Relaxed structures from a DFT study of Al at the Σ11 (113)[1-10] symmetric tilt grain boundary in fcc Cu

They can include metastable forms and reference structures, such as a clean host or a free molecule. Learned potentials proposed many of the starting structures, and made any amorphous part.

A bicrystal and its third vector (AlCu175), relaxed in r2SCAN:
176
Lattice="5.0567 -8.3857 0.0001 5.0567 8.3857 0.0001 0.0003 0 24.0338" pbc="T T T"
Cu 5.703 -6.265 0
Cu 1.91 -2.072 0
Cu 4.439 -2.071 0
Cu 6.967 -2.071 0
Cu 3.175 2.121 0
Cu 5.703 2.12 0
Cu 8.231 2.121 0
Cu 4.439 6.313 0
Cu 3.176 -3.99 1.196
Cu 5.704 -3.99 1.196
Cu 1.91 0.203 1.196
Cu 4.439 0.202 1.196
Cu 6.968 0.202 1.196
Cu 9.496 0.203 1.196
Cu 3.175 4.395 1.196
Cu 5.704 4.395 1.196
Cu 4.44 -5.908 2.205
Cu 3.175 -1.716 2.204
Cu 5.703 -1.715 2.205
Cu 8.231 -1.716 2.204
Cu 1.911 2.478 2.205
Cu 4.439 2.477 2.204
Cu 6.968 2.477 2.204
Cu 5.703 6.67 2.205
Cu 4.439 -3.62 3.33
Cu 6.967 -3.62 3.33
Cu 0.646 0.572 3.329
Cu 3.175 0.572 3.328
Cu 5.703 0.573 3.327
Cu 8.231 0.573 3.328
Cu 4.438 4.765 3.328
Cu 6.968 4.765 3.328
Cu 5.703 -5.532 4.376
Cu 1.911 -1.34 4.374
Cu 4.439 -1.34 4.375
Cu 6.966 -1.34 4.375
Cu 3.174 2.853 4.374
Cu 5.703 2.853 4.373
Cu 8.231 2.853 4.374
Cu 4.438 7.045 4.374
Cu 3.174 -3.242 5.475
Cu 5.702 -3.242 5.478
Cu 1.91 0.951 5.473
Cu 4.439 0.952 5.473
Cu 6.966 0.952 5.473
Cu 9.495 0.951 5.473
Cu 3.174 5.144 5.475
Cu 5.702 5.144 5.473
Cu 4.438 -5.151 6.533
Cu 6.967 -5.151 6.533
Cu 0.645 -0.959 6.528
Cu 3.175 -0.958 6.531
Cu 5.702 -0.958 6.534
Cu 8.23 -0.958 6.531
Cu 4.438 3.234 6.53
Cu 6.966 3.234 6.53
Cu 5.702 -7.054 7.627
Cu 1.909 -2.861 7.63
Cu 4.436 -2.858 7.634
Cu 6.967 -2.858 7.634
Cu 3.175 1.332 7.628
Cu 5.702 1.333 7.63
Cu 8.229 1.332 7.628
Cu 4.438 5.525 7.63
Cu 3.171 -4.772 8.678
Cu 5.702 -4.769 8.676
Cu 1.91 -0.583 8.674
Cu 4.438 -0.578 8.682
Cu 6.966 -0.578 8.682
Cu 9.494 -0.583 8.674
Cu 3.175 3.613 8.678
Cu 5.702 3.611 8.677
Cu 4.433 -6.682 9.794
Cu 3.169 -2.484 9.805
Cu 5.701 -2.481 9.807
Cu 8.233 -2.484 9.806
Cu 1.914 1.703 9.794
Cu 4.44 1.707 9.802
Cu 6.964 1.707 9.802
Cu 5.701 5.892 9.801
Cu 4.43 -4.397 10.816
Cu 6.972 -4.397 10.817
Cu 0.645 -0.231 10.811
Cu 3.175 -0.214 10.819
Cu 5.702 -0.207 10.82
Cu 8.229 -0.214 10.819
Cu 4.441 3.979 10.817
Cu 6.961 3.979 10.817
Al 5.702 -6.34 12.017
Cu 1.91 -2.14 12.017
Cu 4.437 -2.125 12.017
Cu 6.965 -2.125 12.017
Cu 3.19 2.067 12.017
Cu 5.701 2.059 12.017
Cu 8.213 2.067 12.017
Cu 4.436 6.246 12.017
Cu 4.431 -4.397 13.218
Cu 6.973 -4.397 13.218
Cu 0.644 -0.231 13.223
Cu 3.174 -0.214 13.216
Cu 5.701 -0.207 13.214
Cu 8.228 -0.214 13.216
Cu 4.442 3.979 13.217
Cu 6.962 3.979 13.217
Cu 4.432 -6.682 14.24
Cu 3.17 -2.484 14.229
Cu 5.702 -2.481 14.227
Cu 8.234 -2.484 14.229
Cu 1.914 1.703 14.241
Cu 4.439 1.707 14.233
Cu 6.963 1.707 14.233
Cu 5.702 5.892 14.233
Cu 3.171 -4.772 15.357
Cu 5.702 -4.769 15.358
Cu 1.909 -0.583 15.36
Cu 4.437 -0.578 15.353
Cu 6.966 -0.579 15.353
Cu 9.494 -0.583 15.36
Cu 3.176 3.613 15.357
Cu 5.702 3.611 15.358
Cu 5.702 -7.054 16.408
Cu 1.909 -2.861 16.405
Cu 4.437 -2.858 16.4
Cu 6.968 -2.858 16.4
Cu 3.175 1.332 16.407
Cu 5.702 1.332 16.405
Cu 8.228 1.332 16.407
Cu 4.438 5.525 16.405
Cu 4.437 -5.151 17.502
Cu 6.967 -5.151 17.502
Cu 0.645 -0.959 17.506
Cu 3.175 -0.958 17.504
Cu 5.702 -0.958 17.501
Cu 8.23 -0.958 17.504
Cu 4.438 3.234 17.504
Cu 6.966 3.234 17.504
Cu 3.175 -3.242 18.56
Cu 5.703 -3.242 18.556
Cu 1.91 0.951 18.562
Cu 4.439 0.952 18.562
Cu 6.966 0.952 18.562
Cu 9.495 0.951 18.562
Cu 3.174 5.144 18.56
Cu 5.703 5.144 18.562
Cu 5.703 -5.532 19.659
Cu 1.911 -1.34 19.661
Cu 4.439 -1.34 19.659
Cu 6.966 -1.34 19.659
Cu 3.174 2.853 19.66
Cu 5.703 2.853 19.661
Cu 8.231 2.853 19.66
Cu 4.438 7.045 19.661
Cu 4.439 -3.62 20.705
Cu 6.967 -3.62 20.705
Cu 0.646 0.573 20.705
Cu 3.175 0.573 20.706
Cu 5.703 0.573 20.707
Cu 8.231 0.573 20.706
Cu 4.438 4.765 20.706
Cu 6.968 4.765 20.706
Cu 4.439 -5.908 21.83
Cu 3.175 -1.716 21.83
Cu 5.703 -1.715 21.83
Cu 8.231 -1.716 21.831
Cu 1.91 2.478 21.83
Cu 4.439 2.477 21.831
Cu 6.968 2.477 21.831
Cu 5.703 6.67 21.83
Cu 3.175 -3.99 22.839
Cu 5.703 -3.99 22.839
Cu 1.911 0.203 22.839
Cu 4.439 0.202 22.839
Cu 6.968 0.202 22.839
Cu 9.496 0.203 22.839
Cu 3.174 4.396 22.839
Cu 5.703 4.395 22.839

A bicrystal and its third vector (AlCu65), relaxed in r2SCAN:
66
Lattice="3.7926 -4.1928 0.0001 3.7926 4.1928 0.0001 0.0004 0 24.1307" pbc="T T T"
Cu 1.902 -2.067 0.001
Cu 4.43 -2.066 0.001
Cu 3.166 2.126 0.001
Cu 1.901 0.207 1.198
Cu 4.429 0.207 1.198
Cu 6.958 0.207 1.198
Cu 3.166 -1.712 2.21
Cu 5.694 -1.712 2.21
Cu 4.43 2.481 2.209
Cu 0.637 0.577 3.337
Cu 3.166 0.577 3.336
Cu 5.693 0.577 3.336
Cu 1.901 -1.335 4.386
Cu 4.43 -1.335 4.387
Cu 3.165 2.858 4.386
Cu 3.165 -3.238 5.489
Cu 1.901 0.955 5.489
Cu 4.43 0.955 5.488
Cu 4.43 3.238 6.549
Cu 3.166 -0.953 6.551
Cu 5.694 -0.953 6.551
Cu 4.43 -2.856 7.651
Cu 3.166 1.338 7.651
Cu 5.694 1.338 7.651
Cu 1.901 -0.577 8.704
Cu 4.43 -0.571 8.704
Cu 6.958 -0.577 8.704
Cu 3.163 -2.482 9.827
Cu 1.905 1.711 9.827
Cu 4.43 1.706 9.833
Cu 0.637 -0.221 10.851
Cu 3.162 -0.209 10.859
Cu 5.697 -0.209 10.859
Al 4.431 -2.149 12.066
Cu 3.179 2.063 12.066
Cu 5.683 2.063 12.066
Cu 0.639 -0.221 13.281
Cu 3.164 -0.209 13.273
Cu 5.699 -0.209 13.273
Cu 3.164 -2.482 14.305
Cu 1.906 1.711 14.305
Cu 4.431 1.707 14.299
Cu 1.903 -0.576 15.428
Cu 4.432 -0.571 15.428
Cu 6.96 -0.576 15.428
Cu 4.431 -2.856 16.481
Cu 3.167 1.338 16.481
Cu 5.696 1.338 16.481
Cu 3.168 -0.953 17.581
Cu 5.695 -0.953 17.582
Cu 4.431 3.239 17.583
Cu 3.167 -3.237 18.643
Cu 1.903 0.955 18.643
Cu 4.431 0.955 18.644
Cu 1.903 -1.335 19.746
Cu 4.431 -1.335 19.745
Cu 3.167 2.858 19.746
Cu 0.639 0.577 20.795
Cu 3.168 0.577 20.796
Cu 5.695 0.577 20.796
Cu 3.167 -1.712 21.922
Cu 5.695 -1.712 21.922
Cu 4.431 2.481 21.924
Cu 1.903 0.207 22.934
Cu 4.432 0.207 22.934
Cu 6.96 0.207 22.934

A bicrystal and its third vector (AlCu43), relaxed in r2SCAN:
44
Lattice="5.0567 0 0.0002 -1.2642 4.1928 -0.0001 0.0011 -0.0003 24.1294" pbc="T T T"
Cu 0.641 2.119 0
Cu 3.17 2.12 0
Cu 1.905 0.201 1.196
Cu 4.432 0.2 1.196
Cu -0.624 2.475 2.208
Cu 1.905 2.476 2.207
Cu 0.64 0.573 3.332
Cu 3.168 0.572 3.332
Cu 0.64 2.854 4.381
Cu 3.168 2.854 4.381
Cu 1.903 0.955 5.48
Cu 4.432 0.954 5.48
Cu -0.625 3.241 6.539
Cu 1.903 3.241 6.541
Cu 0.638 1.34 7.64
Cu 3.167 1.341 7.637
Cu 0.639 3.624 8.691
Cu 3.166 3.619 8.692
Cu 1.905 1.712 9.819
Cu 4.429 1.707 9.813
Cu -0.631 3.973 10.845
Cu 1.903 3.987 10.853
Al 0.642 2.04 12.065
Cu 3.171 2.075 12.065
Cu -0.627 3.972 13.284
Cu 1.907 3.986 13.277
Cu 1.908 1.712 14.311
Cu 4.431 1.707 14.318
Cu 0.642 3.624 15.439
Cu 3.169 3.619 15.438
Cu 0.641 1.34 16.491
Cu 3.17 1.34 16.494
Cu -0.622 3.24 17.591
Cu 1.907 3.24 17.588
Cu 1.906 0.954 18.649
Cu 4.435 0.953 18.65
Cu 0.643 2.854 19.748
Cu 3.171 2.854 19.749
Cu 0.644 0.572 20.798
Cu 3.171 0.572 20.797
Cu -0.621 2.475 21.921
Cu 1.908 2.475 21.923
Cu 1.908 0.2 22.934
Cu 4.435 0.2 22.933
